Relaxed surfaces of ZrPd3 (Pm-3m)

Miller indices refer to the conventional cell with roughly a = 4.0 Å. A slab's termination, or an adsorbate's site, needn't be the most stable one. Unless it was free, the lattice is the bulk crystal's, which may come from another functional.

A (111) slab (21 Pd and 7 Zr atoms), relaxed in r2SCAN:
28
Lattice="5.6545 0 0 2.8272 4.8969 0 0 0 28.8506" pbc="T T F"
Pd 4.25 2.454 7.512
Pd 7.058 2.454 7.512
Pd 5.654 4.886 7.512
Zr 0 0 7.613
Zr 5.654 3.265 9.657
Pd 1.413 0.816 9.837
Pd 4.242 0.816 9.837
Pd 2.827 3.266 9.837
Zr 2.827 1.632 12.13
Pd 5.654 1.636 12.124
Pd 4.244 4.079 12.124
Pd 7.065 4.079 12.124
Zr 0 0 14.425
Pd 2.827 0 14.425
Pd 1.414 2.448 14.425
Pd 4.241 2.448 14.425
Pd 1.417 0.818 16.726
Pd 4.237 0.818 16.726
Pd 2.827 3.261 16.726
Zr 5.654 3.265 16.72
Pd 5.654 1.631 19.014
Pd 4.24 4.081 19.014
Pd 7.069 4.081 19.014
Zr 2.827 1.632 19.193
Zr 0 0 21.237
Pd 2.827 0.011 21.339
Pd 1.423 2.443 21.339
Pd 4.231 2.443 21.339

A (221) slab (48 Pd and 16 Zr atoms), relaxed in r2SCAN:
64
Lattice="5.6545 0 0 0 16.9635 0 0 0 25.6622" pbc="T T F"
Pd 1.429 1.33 7.646
Pd 4.226 1.33 7.646
Pd 2.827 7.461 8.216
Pd 0 15.968 8.229
Zr 0 7.394 8.338
Zr 2.827 16.062 8.34
Pd 1.421 5.146 8.808
Pd 4.234 5.146 8.808
Pd 1.399 13.667 8.869
Pd 4.255 13.667 8.869
Pd 0 2.826 9.537
Zr 2.827 2.779 9.463
Pd 2.827 11.318 9.532
Zr 0 11.379 9.58
Pd 1.391 8.989 10.038
Pd 4.264 8.989 10.038
Pd 1.409 0.462 10.248
Pd 4.245 0.462 10.248
Zr 2.827 6.564 10.697
Pd 0 6.6 10.82
Zr 0 15.035 10.754
Pd 2.827 15.077 10.902
Pd 1.42 4.239 11.504
Pd 4.235 4.239 11.504
Pd 1.414 12.731 11.532
Pd 4.241 12.731 11.532
Zr 2.827 10.347 12.058
Pd 0 10.352 12.118
Zr 0 1.929 12.152
Pd 2.827 1.887 12.189
Pd 1.414 8.01 12.781
Pd 4.241 8.01 12.781
Pd 1.414 16.493 12.881
Pd 4.241 16.493 12.881
Zr 0 5.61 13.51
Pd 2.827 5.653 13.473
Pd 0 14.151 13.545
Zr 2.827 14.156 13.605
Pd 1.414 11.771 14.13
Pd 4.241 11.771 14.13
Pd 1.42 3.3 14.158
Pd 4.235 3.3 14.158
Pd 0 0.939 14.842
Pd 2.827 9.426 14.76
Zr 0 9.468 14.908
Zr 2.827 0.975 14.965
Pd 1.409 7.077 15.414
Pd 4.245 7.077 15.414
Pd 1.391 15.514 15.625
Pd 4.264 15.514 15.625
Pd 0 4.713 16.125
Zr 0 13.124 16.082
Pd 2.827 13.185 16.13
Zr 2.827 4.76 16.199
Pd 1.399 10.835 16.793
Pd 4.255 10.835 16.793
Pd 1.421 2.394 16.854
Pd 4.234 2.394 16.854
Zr 0 0.145 17.324
Zr 2.827 8.441 17.322
Pd 2.827 0.079 17.446
Pd 0 8.535 17.434
Pd 1.429 6.21 18.016
Pd 4.226 6.21 18.016

A (100) slab (12 Pd and 4 Zr atoms), relaxed in r2SCAN with the first 8 atoms held:
16
Lattice="3.9983 0 0 0 3.9983 0 0 0 28.9941" pbc="T T F"
Pd 1.999 0 11.498
Pd 0 1.999 11.498
Zr 0 0 13.497
Pd 1.999 1.999 13.497
Pd 1.999 0 15.497
Pd 0 1.999 15.497
Zr 0 0 17.496
Pd 1.999 1.999 17.496
Pd 1.999 0 7.572
Pd 0 1.999 7.572
Zr 0 0 9.376
Pd 1.999 1.999 9.505
Pd 1.999 0 19.493
Pd 0 1.999 19.493
Pd 1.999 1.999 21.392
Zr 0 0 21.538

A (211) slab (42 Pd and 14 Zr atoms), relaxed in r2SCAN:
56
Lattice="5.6545 0 0 0 13.8506 0 0 0 26.4262" pbc="T T F"
Pd 1.415 0.091 7.624
Pd 4.239 0.091 7.624
Zr 0 2.215 8.415
Pd 2.827 2.362 8.362
Pd 2.827 9.256 8.437
Zr 0 9.259 8.485
Pd 1.39 11.524 9.135
Pd 4.264 11.524 9.135
Pd 1.388 4.643 9.169
Pd 4.267 4.643 9.169
Zr 2.827 6.931 9.832
Pd 0 6.981 9.84
Zr 2.827 0.069 9.892
Pd 0 13.823 10.004
Pd 1.406 2.317 10.799
Pd 4.249 2.317 10.799
Pd 1.408 9.218 10.793
Pd 4.247 9.218 10.793
Zr 0 4.64 11.503
Zr 0 11.541 11.527
Pd 2.827 4.628 11.588
Pd 2.827 11.537 11.607
Pd 1.419 6.922 12.362
Pd 4.235 6.922 12.362
Pd 1.413 13.841 12.422
Pd 4.241 13.841 12.422
Pd 0 2.308 13.213
Zr 2.827 2.308 13.213
Pd 0 9.234 13.213
Zr 2.827 9.234 13.213
Pd 1.413 4.626 14.005
Pd 4.241 4.626 14.005
Pd 1.419 11.546 14.064
Pd 4.235 11.546 14.064
Pd 2.827 6.93 14.819
Pd 2.827 13.84 14.839
Zr 0 6.926 14.899
Zr 0 13.828 14.923
Pd 1.406 2.3 15.627
Pd 4.249 2.3 15.627
Pd 1.408 9.25 15.633
Pd 4.247 9.25 15.633
Pd 0 4.645 16.422
Zr 2.827 4.548 16.535
Pd 0 11.486 16.586
Zr 2.827 11.537 16.594
Pd 1.39 6.943 17.292
Pd 4.264 6.943 17.292
Pd 1.388 13.825 17.257
Pd 4.267 13.825 17.257
Zr 0 9.209 17.941
Zr 0 2.401 18.011
Pd 2.827 9.211 17.989
Pd 2.827 2.255 18.064
Pd 1.415 4.525 18.803
Pd 4.239 4.525 18.803

A (111) slab with H added as an adsorbate (1 H, 12 Pd and 4 Zr atoms), relaxed in RPBE with the first 8 atoms held:
17
Lattice="5.7394 0 0 2.8697 4.9705 0 0 0 22.0293" pbc="T T F"
Pd 4.316 2.492 6.238
Pd 7.163 2.492 6.238
Pd 5.739 4.957 6.238
Zr 0 0 6.413
Zr 5.739 3.314 8.422
Pd 1.439 0.831 8.612
Pd 4.3 0.831 8.612
Pd 2.87 3.309 8.612
Pd 5.738 1.662 10.933
Pd 4.308 4.139 10.933
Pd 7.168 4.139 10.932
Zr 2.869 1.656 11.054
Zr 8.608 4.97 13.098
Pd 2.868 0.011 13.312
Pd 1.444 2.478 13.312
Pd 4.293 2.479 13.313
H 2.871 1.658 14.207

A (111) slab with H added as an adsorbate (1 H, 12 Pd and 4 Zr atoms), relaxed in RPBE with the first 8 atoms held:
17
Lattice="5.7394 0 0 2.8697 4.9705 0 0 0 22.0293" pbc="T T F"
Pd 4.316 2.492 6.238
Pd 7.163 2.492 6.238
Pd 5.739 4.957 6.238
Zr 0 0 6.413
Zr 5.739 3.314 8.422
Pd 1.439 0.831 8.612
Pd 4.3 0.831 8.612
Pd 2.87 3.309 8.612
Pd 5.72 1.664 10.922
Pd 7.157 4.155 10.922
Pd 4.3 4.144 10.954
Zr 2.84 1.673 11.061
Zr 5.702 0.021 13.118
Pd 2.821 0.023 13.3
Pd 4.259 2.515 13.3
Pd 7.143 2.502 13.257
H 3.918 1.051 14.296
